Relaxed structures from a DFT study of these cases:
- an O vacancy near the interface of amorphous Al2O3 on amorphous InGa3Zn2O8
- an O vacancy with added H near the interface of amorphous Al2O3 on amorphous InGa3Zn2O8

They can include metastable forms and reference structures, such as a clean host or a free molecule. Learned potentials proposed many of the starting structures, and made any amorphous part.

A periodic cell (Al52Ga30HIn10O157Zn20, net moment 1 μB), relaxed in HSE06:
270
Lattice="11 0 0 0 11 0 0 0 25.3497" pbc="T T T"
Ga 8.365 3.939 0.216
O 7.862 9.371 0.22
O 0.277 9.908 0.269
In 2.526 3.903 0.395
Zn 7.524 0.313 0.687
Zn 3.589 0.691 0.662
O 5.607 7.196 0.699
Ga 5.537 5.246 0.942
Ga 9.579 9.091 0.921
Ga 3.433 7.337 0.977
O 3.681 5.47 1.116
O 8.939 5.494 1.142
O 5.785 3.194 1.193
In 10.968 6.195 1.228
O 1.506 7.72 1.173
O 8.978 2.864 1.597
Zn 10.926 2.891 1.648
O 0.338 1.003 1.726
O 2.967 2.313 1.666
O 3.276 10.137 1.74
Zn 1.435 9.7 1.88
O 8.975 10.546 2.138
O 6.276 0.359 2.185
O 0.732 4.492 2.339
O 9.868 7.803 2.322
Ga 6.04 2.103 2.609
O 3.924 7.827 2.743
O 5.98 5.521 2.779
Zn 8.296 6.418 2.764
Ga 10.285 0.395 3.122
O 7.239 8.008 3.093
Zn 8.676 3.672 3.277
Ga 5.604 7.297 3.309
Ga 2.82 2.025 3.448
Ga 3.841 9.892 3.452
In 7.28 10.014 3.463
O 0.368 9.849 3.584
O 7.273 2.443 3.94
O 4.648 2.543 3.853
Zn 4.764 4.579 3.895
O 0.939 6.74 3.899
Ga 10.702 8.093 3.954
O 2.855 0.366 4.136
Ga 1.256 4.829 4.073
O 9.998 1.831 4.284
O 8.679 5.241 4.301
Zn 2.796 7.146 4.283
O 5.41 9.767 4.383
O 1.758 2.965 4.568
O 3.096 5.22 4.655
O 2.948 8.926 5.007
O 8.602 10.671 4.954
O 5.128 7.226 5.136
Zn 1.587 10.342 5.116
Ga 8.297 1.514 5.212
Ga 5.47 2.455 5.56
O 5.889 4.262 5.612
O 10.022 8.029 5.628
O 0.517 4.698 5.816
Zn 10.689 2.912 5.868
Ga 4.602 8.854 5.956
O 6.637 1.168 6.135
In 7.789 4.975 6.199
Zn 4.788 5.868 6.399
O 8.747 2.855 6.496
In 2.43 3.854 6.511
Zn 10.741 6.341 6.565
O 4.04 2.439 6.739
In 9.099 9.568 6.701
O 0.575 10.292 6.705
O 4.528 10.439 6.985
O 7.079 9.171 7.231
O 9.172 5.74 7.446
Ga 6.296 10.815 7.386
O 0.952 2.474 7.452
O 1.301 7.063 7.495
O 6.292 6.015 7.643
O 3.614 5.086 7.719
Zn 1.485 0.6 7.777
O 4.205 8.043 7.764
Ga 0.844 8.756 7.797
O 8.853 0.247 8.083
Ga 4.436 1.91 8.449
In 8.026 2.191 8.479
O 10.097 8.858 8.491
O 6.112 1.149 8.717
Zn 2.867 6.695 8.694
Ga 3.851 9.778 8.659
In 6.157 7.822 8.769
O 3.138 0.731 8.888
Ga 5.432 4.828 8.919
O 2.033 9.514 8.924
O 7.11 3.98 9.021
Ga 0.365 2.732 9.227
Zn 8.793 5.075 9.185
O 9.637 3.197 9.519
O 4.479 3.3 9.64
O 5.458 9.69 9.631
O 0.251 0.861 9.695
Ga 9.594 10.912 9.786
O 1.602 3.952 9.852
O 4.824 6.286 9.947
Ga 9.462 7.902 9.92
O 7.742 7.331 9.986
Zn 1.919 0.049 10.377
O 10.002 6.21 10.373
Zn 6.281 0.22 10.608
O 8.22 0.978 10.566
O 2.07 6.91 10.625
Ga 3.087 3.349 10.833
O 9.765 9.45 11.005
In 0.709 5.412 11.166
O 2.959 9.803 11.36
O 2.446 1.763 11.526
In 9.133 2.539 11.684
Zn 7.93 6.191 11.67
Ga 4.469 6.297 11.76
Ga 2.213 8.261 11.898
O 10.946 3.558 11.994
O 5.348 1.003 12.127
O 3.596 4.622 12.075
O 8.165 4.355 12.174
O 6.138 6.678 12.414
Zn 3.705 0.14 12.533
O 10.362 1.079 12.827
Ga 1.127 1.566 12.845
O 3.558 7.458 12.938
Ga 9.847 9.041 12.85
O 8.62 7.647 12.971
O 0.652 8.32 13
O 0.636 5.649 13.291
Ga 6.833 7.986 13.505
O 2.028 0.109 13.553
Ga 6.247 1.656 13.618
O 6.778 9.781 13.597
O 8.125 2.082 13.666
Al 0.055 4.065 13.705
O 6.022 3.492 13.839
Zn 4.199 4.093 13.808
Al 7.815 4.021 13.876
O 1.3 2.882 14.085
Al 0.707 7.063 14.28
O 9.732 10.003 14.418
Ga 9.523 0.956 14.577
O 9.555 4.065 14.621
O 7.484 5.565 14.833
Al 3.783 7.504 14.774
O 4.225 5.704 15.018
O 5.791 7.586 15.077
O 3.415 9.308 15.064
Al 6.761 10.599 15.103
O 2.126 6.83 15.242
Al 2.064 10.504 15.178
H 5.323 1.621 15.409
O 10.364 7.282 15.369
O 3.251 3.496 15.56
Al 5.878 5.811 15.681
Al 8.786 6.488 15.734
O 8.145 0.339 15.907
O 10.58 1.928 15.896
Al 1.48 2.552 15.864
Al 2.542 5.181 15.884
Al 9.996 9.003 15.948
O 0.722 9.682 16.037
O 2.339 1.002 16.065
O 0.856 4.319 16.134
O 8.289 8.236 16.052
Al 4.708 2.871 16.35
Al 9.88 3.593 16.403
O 5.827 9.834 16.372
O 5.805 4.22 16.619
Al 6.622 8.225 16.734
Al 4.157 9.405 16.684
O 8.129 2.875 16.92
O 9.042 5.194 16.948
O 4.172 7.702 17.031
O 6.776 6.423 17.188
Al 7.394 4.43 17.386
Al 8.016 1.211 17.459
O 2.705 5.367 17.622
O 2.984 10.223 17.603
O 4.32 2.046 17.799
O 1.607 2.562 17.818
Al 1.224 9.638 17.765
Al 2.743 1.044 17.956
O 10.283 9.13 18.09
O 10.361 3.478 18.225
Al 1.256 4.379 18.232
Al 2.991 7.031 18.16
O 1.507 7.979 18.23
O 6.584 0.632 18.324
O 6.922 8.591 18.447
O 9.435 0.829 18.467
O 0.991 0.22 18.584
Al 10.997 1.829 18.554
O 0.196 5.759 18.571
Al 7.345 6.886 18.931
Al 10.849 7.456 18.948
Al 9.552 5.085 18.964
O 7.607 4.798 19.098
O 9.084 6.9 19.086
Al 5.208 1.563 19.272
Al 9.553 10.265 19.33
Al 6.467 10.1 19.406
O 3.471 0.895 19.717
O 4.822 9.375 19.665
O 3.572 6.834 19.792
O 1.953 4.281 20.03
O 6.057 2.935 20.148
O 6.069 6.471 20.092
O 8.064 10.088 20.218
O 0.556 1.903 20.262
Al 1.082 0.161 20.474
Al 6.245 4.725 20.52
O 5.848 0.491 20.646
Al 5.012 7.851 20.648
O 2.162 9.721 20.575
O 9.873 4.728 20.683
O 0.278 7.502 20.669
Al 3.83 10.42 20.706
Al 3.026 5.504 20.789
O 10.529 10.343 20.764
Al 1.398 3.068 21.211
O 4.454 4.617 21.375
Al 6.679 1.854 21.488
Al 0.142 5.838 21.528
Al 1.81 8.149 21.529
O 6.35 8.615 21.612
O 1.904 6.268 21.913
O 3.685 8.261 21.882
Al 7.71 9.595 21.887
O 8.349 2.37 21.983
O 7.274 4.9 22.034
Al 8.961 4.243 22.15
O 2.768 2.471 22.234
O 1.112 0.392 22.267
O 0.515 4.007 22.384
O 4.004 10.949 22.483
Al 4.218 3.405 22.645
Al 10.722 10.184 22.58
O 9.194 9.071 22.712
O 5.71 2.472 22.845
O 9.883 6.05 22.771
O 7.212 0.112 22.861
Al 2.572 0.85 23.031
O 0.898 8.826 23.032
Al 6.649 5.79 23.438
O 5.085 6.429 23.404
Al 8.535 1.374 23.463
Al 9.332 7.489 23.541
Al 4.292 7.946 23.479
Al 5.473 10.828 23.509
O 10.039 0.492 23.863
O 9.328 3.794 23.941
O 7.66 7.128 24.028
Al 0.093 3.989 24.055
O 5.462 9.17 24.142
O 4.105 3.496 24.406
O 2.961 8.039 24.633
O 2.154 0.579 24.684
Al 5.765 2.608 24.759
O 6.69 4.602 24.823
Al 1.125 8.4 24.775
O 5.179 0.877 24.896
O 7.588 1.927 24.863
O 0.972 5.166 25.007
O 10.338 7.718 24.987
Al 6.651 8.205 25.049
O 0.563 2.613 25.06
Al 0.443 0.767 25.209

A periodic cell (Al52Ga30HIn10O157Zn20, charge -1), relaxed in HSE06:
270
Lattice="11 0 0 0 11 0 0 0 25.3497" pbc="T T T"
Ga 8.364 3.944 0.218
O 7.858 9.37 0.223
O 0.275 9.908 0.266
In 2.522 3.903 0.395
Zn 7.52 0.311 0.685
Zn 3.586 0.69 0.655
O 5.606 7.197 0.707
Ga 5.534 5.248 0.944
Ga 9.576 9.091 0.92
Ga 3.43 7.338 0.97
O 3.677 5.472 1.112
O 5.78 3.195 1.191
O 8.939 5.495 1.151
In 10.969 6.195 1.235
O 1.504 7.722 1.172
O 8.981 2.866 1.593
Zn 10.927 2.883 1.647
O 0.334 0.996 1.726
O 2.964 2.31 1.663
O 3.274 10.131 1.729
Zn 1.43 9.709 1.877
O 8.975 10.548 2.132
O 6.275 0.357 2.186
O 0.735 4.484 2.335
O 9.868 7.806 2.321
Ga 6.047 2.104 2.605
O 3.92 7.823 2.737
O 5.978 5.52 2.779
Zn 8.296 6.415 2.774
Ga 10.28 0.391 3.13
O 7.241 8.004 3.091
Zn 8.694 3.673 3.278
Ga 5.603 7.299 3.308
Ga 2.826 2.019 3.446
Ga 3.839 9.876 3.44
In 7.281 10.011 3.463
O 0.373 9.849 3.584
O 4.652 2.539 3.847
O 7.287 2.449 3.92
Zn 4.771 4.577 3.904
O 0.933 6.729 3.884
Ga 10.707 8.092 3.951
O 2.864 0.356 4.125
Ga 1.257 4.813 4.072
O 10.002 1.841 4.282
O 8.677 5.237 4.307
Zn 2.791 7.133 4.274
O 5.409 9.731 4.364
O 1.764 2.954 4.567
O 3.092 5.213 4.639
O 8.631 10.669 4.929
O 2.944 8.913 4.995
O 5.123 7.203 5.131
Zn 1.599 10.344 5.12
Ga 8.292 1.509 5.2
Ga 5.459 2.437 5.561
O 5.887 4.243 5.614
O 10.02 8.022 5.619
O 0.51 4.686 5.808
Zn 10.675 2.906 5.893
Ga 4.595 8.831 5.95
O 6.617 1.117 6.061
In 7.784 4.959 6.208
Zn 4.778 5.855 6.409
O 8.73 2.836 6.496
In 2.421 3.84 6.519
Zn 10.743 6.337 6.561
O 4.034 2.426 6.735
In 9.112 9.568 6.695
O 0.582 10.282 6.7
O 4.519 10.422 6.96
O 7.088 9.162 7.199
O 9.179 5.722 7.438
Ga 6.288 10.798 7.359
O 0.952 2.469 7.458
O 1.31 7.058 7.475
O 6.291 6.001 7.638
O 3.592 5.084 7.708
Zn 1.47 0.585 7.806
O 4.208 8.028 7.756
Ga 0.853 8.747 7.798
O 8.884 0.238 8.065
Ga 4.444 1.91 8.449
In 8.054 2.178 8.503
O 10.107 8.842 8.481
Ga 3.855 9.774 8.647
O 6.131 1.158 8.655
Zn 2.867 6.681 8.7
In 6.168 7.814 8.761
O 3.155 0.72 8.881
Ga 5.466 4.823 8.943
O 2.039 9.512 8.922
O 7.14 3.978 9.017
Zn 8.828 5.066 9.19
Ga 0.394 2.728 9.252
O 9.665 3.196 9.513
O 4.488 3.309 9.622
O 5.488 9.693 9.571
O 0.278 0.844 9.675
Ga 9.616 10.903 9.779
O 1.636 3.948 9.857
Ga 9.476 7.892 9.918
O 4.844 6.275 9.956
O 7.759 7.307 9.966
O 10.044 6.206 10.344
Zn 1.958 0.062 10.403
O 8.243 0.983 10.526
Zn 6.282 0.233 10.566
O 2.094 6.911 10.616
Ga 3.122 3.334 10.854
O 9.764 9.44 10.994
In 0.736 5.407 11.168
O 3.005 9.803 11.36
O 2.415 1.768 11.511
In 9.134 2.528 11.706
Zn 7.939 6.172 11.66
Ga 4.485 6.272 11.779
O 5.305 1.116 11.934
Ga 2.245 8.265 11.895
O 10.941 3.567 11.991
O 3.616 4.603 12.098
O 8.16 4.353 12.168
O 6.157 6.646 12.413
Zn 3.772 0.156 12.537
O 10.384 1.052 12.81
Ga 9.844 9.022 12.843
Ga 1.138 1.556 12.866
O 3.571 7.446 12.943
O 8.665 7.587 12.964
O 0.673 8.316 12.977
O 0.678 5.64 13.28
Ga 6.864 7.938 13.512
O 2.077 0.12 13.556
Ga 6.188 1.585 13.587
O 8.177 2.121 13.642
O 6.847 9.709 13.559
Al 0.052 4.072 13.7
O 6.02 3.449 13.84
Al 7.79 3.994 13.873
Zn 4.222 4.059 13.851
O 1.297 2.89 14.093
Al 0.736 7.061 14.259
O 9.762 9.997 14.395
Ga 9.482 0.956 14.563
O 9.562 4.139 14.632
Al 3.792 7.504 14.787
O 7.459 5.542 14.853
O 4.227 5.701 15.029
Al 6.648 10.692 14.978
O 5.791 7.585 15.079
O 3.405 9.305 15.067
O 2.134 6.828 15.246
Al 2.069 10.51 15.181
O 10.392 7.267 15.342
O 3.253 3.49 15.601
Al 5.868 5.836 15.725
Al 8.818 6.451 15.689
H 5.475 1.716 15.808
O 8.109 0.32 15.864
O 10.561 1.943 15.882
Al 1.473 2.558 15.876
Al 2.554 5.18 15.894
Al 10.005 8.991 15.903
O 8.332 8.201 16.032
O 0.724 9.679 16.041
O 2.32 1.002 16.088
O 0.859 4.327 16.161
O 5.825 9.849 16.322
Al 9.858 3.595 16.401
Al 4.705 2.903 16.475
O 5.767 4.294 16.71
Al 6.67 8.28 16.687
Al 4.165 9.419 16.678
O 8.114 2.888 16.898
O 9.036 5.207 16.961
O 4.15 7.711 17.025
O 6.778 6.479 17.201
Al 7.958 1.206 17.399
Al 7.391 4.44 17.389
O 2.696 5.375 17.637
O 2.99 10.229 17.62
O 1.558 2.557 17.83
Al 1.219 9.636 17.77
O 4.207 2.161 17.948
Al 2.711 1.054 17.986
O 10.288 9.13 18.118
O 10.328 3.485 18.23
Al 1.23 4.385 18.213
Al 2.987 7.038 18.161
O 1.501 7.979 18.244
O 6.534 0.665 18.325
O 9.389 0.827 18.442
O 6.936 8.654 18.415
O 0.971 0.22 18.587
Al 10.954 1.832 18.55
O 0.179 5.765 18.586
Al 7.339 6.943 18.902
Al 9.531 5.094 18.965
Al 10.835 7.466 18.954
O 7.606 4.79 19.104
O 9.07 6.912 19.106
Al 5.164 1.581 19.318
Al 9.531 10.273 19.324
Al 6.459 10.145 19.386
O 4.84 9.38 19.698
O 3.425 0.852 19.777
O 3.576 6.843 19.799
O 1.939 4.285 20.031
O 6.085 6.498 20.082
O 6.041 2.959 20.168
O 8.043 10.085 20.227
O 0.529 1.905 20.264
Al 1.076 0.165 20.465
Al 6.262 4.748 20.5
O 2.12 9.69 20.574
O 5.862 0.519 20.666
O 9.863 4.729 20.689
O 0.258 7.498 20.68
Al 5.02 7.851 20.662
Al 3.787 10.365 20.733
Al 3.019 5.504 20.777
O 10.507 10.366 20.765
Al 1.387 3.068 21.202
O 4.45 4.639 21.381
Al 6.678 1.887 21.487
Al 0.134 5.832 21.519
Al 1.789 8.136 21.529
O 6.338 8.591 21.677
O 1.9 6.268 21.91
O 3.676 8.284 21.882
Al 7.698 9.589 21.893
O 8.346 2.375 21.996
O 7.271 4.91 22.035
O 2.765 2.48 22.234
Al 8.957 4.25 22.155
O 1.116 0.387 22.262
O 0.511 4.004 22.385
O 3.997 10.94 22.495
Al 4.215 3.418 22.641
Al 10.716 10.186 22.57
O 9.189 9.069 22.713
O 9.885 6.049 22.776
O 7.215 0.098 22.887
O 5.709 2.484 22.853
Al 2.571 0.858 23.025
O 0.887 8.825 23.034
Al 6.643 5.798 23.437
O 5.079 6.441 23.416
Al 8.524 1.361 23.464
Al 9.33 7.49 23.54
Al 4.291 7.962 23.477
Al 5.472 10.829 23.51
O 10.038 0.493 23.863
O 9.325 3.807 23.947
O 7.66 7.126 24.037
Al 0.09 3.993 24.055
O 5.448 9.18 24.169
O 4.099 3.502 24.405
O 2.954 8.04 24.628
O 2.149 0.587 24.68
Al 5.761 2.613 24.758
O 6.687 4.608 24.824
Al 1.119 8.401 24.774
O 5.177 0.883 24.896
O 7.587 1.928 24.866
O 0.97 5.168 25.009
O 10.333 7.717 24.99
O 0.558 2.615 25.059
Al 6.646 8.206 25.051
Al 0.439 0.767 25.205

A periodic cell (Al52Ga30In10O158Zn20), relaxed in r2SCAN:
270
Lattice="11 0 0 0 11 0 0 0 25.3497" pbc="T T T"
O 7.873 9.408 0.187
Ga 8.349 3.932 0.277
O 0.29 9.931 0.27
In 2.506 3.911 0.469
Zn 7.553 0.344 0.677
Zn 3.61 0.669 0.695
O 5.594 7.216 0.68
Ga 9.584 9.117 0.914
Ga 5.529 5.247 0.952
Ga 3.45 7.371 0.989
O 3.679 5.495 1.135
O 8.983 5.494 1.107
O 5.799 3.202 1.198
O 1.527 7.753 1.181
In 0.016 6.214 1.269
O 8.999 2.841 1.614
O 3.001 2.277 1.677
Zn 10.931 2.874 1.709
O 3.286 10.077 1.704
O 0.378 0.997 1.762
Zn 1.428 9.705 1.917
O 8.977 10.572 2.115
O 6.26 0.348 2.155
O 0.847 4.453 2.276
O 9.848 7.816 2.296
Ga 5.998 2.086 2.611
Zn 8.298 6.413 2.724
O 5.993 5.504 2.777
O 3.93 7.807 2.768
O 7.236 8.005 3.026
Ga 10.285 0.379 3.142
Zn 8.695 3.653 3.305
Ga 5.619 7.277 3.329
Ga 3.831 9.848 3.436
Ga 2.787 1.987 3.456
In 7.272 10.01 3.45
O 0.346 9.821 3.596
O 0.875 6.696 3.791
O 4.609 2.526 3.852
O 7.247 2.456 3.912
Zn 4.735 4.578 3.882
Ga 10.647 8.067 3.963
O 2.816 0.311 4.114
Ga 1.241 4.792 4.059
O 9.968 1.865 4.234
Zn 2.723 7.119 4.24
O 8.693 5.263 4.267
O 5.399 9.749 4.382
O 1.712 2.931 4.564
O 3.064 5.22 4.647
O 2.917 8.87 4.99
O 8.611 10.673 4.951
O 5.201 7.181 5.149
Zn 1.568 10.297 5.137
Ga 8.264 1.513 5.163
Ga 5.406 2.455 5.567
O 5.832 4.257 5.599
O 9.966 7.981 5.633
Zn 10.66 2.886 5.837
O 0.461 4.686 5.786
Ga 4.585 8.789 5.93
O 6.608 1.175 6.126
In 7.742 5.024 6.151
O 8.709 2.872 6.432
Zn 4.725 5.849 6.403
In 2.357 3.845 6.541
Zn 10.671 6.299 6.569
O 3.948 2.385 6.713
In 9.055 9.566 6.738
O 0.491 10.241 6.7
O 4.433 10.395 6.94
O 7.003 9.143 7.19
Ga 6.206 10.782 7.301
O 0.852 2.428 7.446
O 9.126 5.692 7.487
O 1.272 6.982 7.46
Zn 1.468 0.585 7.652
O 3.595 5.04 7.745
O 6.259 5.955 7.653
O 4.138 7.954 7.694
Ga 0.763 8.67 7.776
O 8.71 0.225 8.301
In 7.922 2.219 8.324
Ga 4.316 1.861 8.43
O 10.025 8.739 8.47
Ga 3.73 9.677 8.58
O 6.015 1.097 8.673
Zn 2.807 6.645 8.694
In 6.108 7.764 8.745
O 3.023 0.658 8.857
Ga 5.352 4.771 8.922
O 1.943 9.398 8.935
O 7.03 3.932 9.125
Ga 0.281 2.667 9.232
Zn 8.692 5.026 9.203
O 9.52 3.103 9.549
O 4.416 3.225 9.648
O 5.277 9.541 9.607
O 1.53 3.921 9.816
O 0.112 0.867 9.89
Ga 9.395 7.863 9.94
O 4.739 6.23 9.963
Ga 9.457 10.903 9.982
O 7.647 7.382 10.075
Zn 1.767 10.943 10.314
Zn 6.019 0.105 10.383
O 9.854 6.144 10.467
O 1.971 6.885 10.613
Ga 3.009 3.328 10.812
O 7.991 0.679 11.091
O 9.814 9.387 11.054
In 0.642 5.391 11.16
O 2.846 9.791 11.353
O 2.466 1.718 11.534
In 9.108 2.568 11.645
Zn 7.915 6.129 11.678
Ga 4.418 6.205 11.776
Ga 2.12 8.239 11.869
O 10.962 3.535 11.988
O 5.362 0.743 12.109
O 3.557 4.528 12.123
O 8.114 4.297 12.242
O 6.098 6.619 12.449
Zn 3.616 0.144 12.482
Ga 7.025 0.588 12.82
Ga 1.098 1.558 12.791
O 10.313 1.122 12.889
O 3.506 7.453 12.875
Ga 9.849 9.046 12.901
O 8.56 7.699 12.988
O 0.611 8.313 13.083
O 0.576 5.644 13.39
O 1.961 0.089 13.542
Ga 6.799 7.979 13.468
O 7.96 1.923 13.689
Al 0.045 4.022 13.698
O 6.939 9.916 13.73
Zn 4.111 3.763 13.81
Al 7.782 3.911 13.942
O 1.329 2.863 14.067
O 5.981 3.945 14.122
Al 0.59 7.075 14.371
O 9.689 10.026 14.495
Ga 9.567 1.05 14.646
O 9.55 3.809 14.581
Al 3.73 7.479 14.66
O 7.66 5.574 14.88
O 4.051 5.687 14.886
O 5.766 7.443 14.996
Al 5.851 5.481 15.082
O 3.419 9.265 15.073
Al 2.091 10.507 15.152
O 2.051 6.925 15.321
O 10.267 7.352 15.505
Al 7.387 10.018 15.455
O 3.202 3.503 15.608
Al 2.422 5.212 15.712
Al 1.517 2.532 15.841
O 8.237 0.445 15.947
O 10.673 1.92 16.002
Al 8.649 6.616 15.976
O 2.404 0.993 16.051
O 0.832 4.351 16.102
O 8.181 8.516 16.061
Al 10.078 9.075 16.057
O 0.786 9.704 16.058
O 5.879 9.698 16.299
Al 9.927 3.638 16.392
O 5.724 4.528 16.735
Al 4.21 9.445 16.65
O 8.177 3.008 16.814
Al 6.31 8.019 16.89
Al 4.201 3.776 17.047
O 9.199 5.224 16.988
O 4.385 7.735 17.149
O 7.162 6.482 17.205
Al 7.42 4.565 17.341
Al 8.083 1.36 17.451
O 2.937 5.203 17.521
O 3.076 10.259 17.614
O 1.661 2.586 17.784
Al 1.334 9.654 17.776
Al 2.783 1.08 17.931
O 4.283 2.286 17.899
O 6.7 0.101 18.131
Al 3.099 6.99 18.131
O 10.338 9.149 18.08
O 10.441 3.499 18.24
O 1.622 7.968 18.183
Al 1.258 4.329 18.27
O 9.484 0.869 18.446
Al 0.034 1.821 18.506
O 6.872 8.494 18.544
O 1.047 0.236 18.554
O 6.737 1.536 18.578
O 0.334 5.787 18.561
Al 9.627 5.099 18.92
Al 10.939 7.475 18.946
Al 7.451 6.862 19.021
O 7.656 4.804 19.107
O 9.195 6.919 19.109
Al 9.565 10.316 19.327
Al 5.1 1.755 19.417
O 4.714 9.325 19.638
Al 6.44 9.909 19.607
O 3.406 0.966 19.725
O 3.596 6.744 19.765
O 2.015 4.256 20.023
O 6.096 6.454 20.127
O 0.581 1.924 20.223
O 8.108 10.185 20.249
O 5.977 2.993 20.373
Al 1.126 0.192 20.459
O 5.745 0.477 20.568
Al 6.263 4.74 20.613
Al 4.981 7.822 20.614
O 2.193 9.746 20.582
O 9.934 4.779 20.653
O 0.323 7.541 20.671
O 10.575 10.363 20.745
Al 3.869 10.48 20.68
Al 3.024 5.5 20.849
Al 1.419 3.052 21.221
O 6.393 8.753 21.374
O 4.448 4.677 21.466
Al 0.149 5.878 21.542
Al 6.702 1.741 21.594
Al 1.83 8.195 21.555
O 1.891 6.272 21.942
O 3.698 8.194 21.88
Al 7.746 9.685 21.916
O 8.383 2.415 21.953
Al 9.007 4.264 22.099
O 7.335 4.94 22.069
O 2.8 2.491 22.248
O 1.129 0.453 22.253
O 0.503 3.983 22.382
O 4 10.948 22.482
Al 10.739 10.251 22.581
Al 4.24 3.43 22.701
O 9.215 9.117 22.733
O 7.101 0.172 22.761
O 9.881 6.03 22.798
O 5.72 2.478 22.909
Al 2.59 0.868 23.046
O 0.918 8.88 23.034
O 5.132 6.436 23.39
Al 6.694 5.804 23.476
Al 4.293 7.921 23.49
Al 5.462 10.835 23.521
Al 8.795 1.781 23.575
Al 9.354 7.513 23.552
O 10.095 0.593 23.884
O 9.361 3.637 23.929
O 7.679 7.171 24.02
Al 0.14 3.994 24.073
O 5.497 9.151 24.069
O 4.106 3.51 24.458
O 2.965 8.047 24.624
O 2.182 0.576 24.695
Al 5.755 2.59 24.789
O 6.727 4.634 24.848
Al 1.138 8.43 24.785
O 5.189 0.856 24.925
O 7.599 1.969 24.879
O 0.98 5.215 24.985
O 10.365 7.736 24.981
O 0.608 2.634 25.098
Al 6.66 8.231 25.059
Al 0.489 0.781 25.251
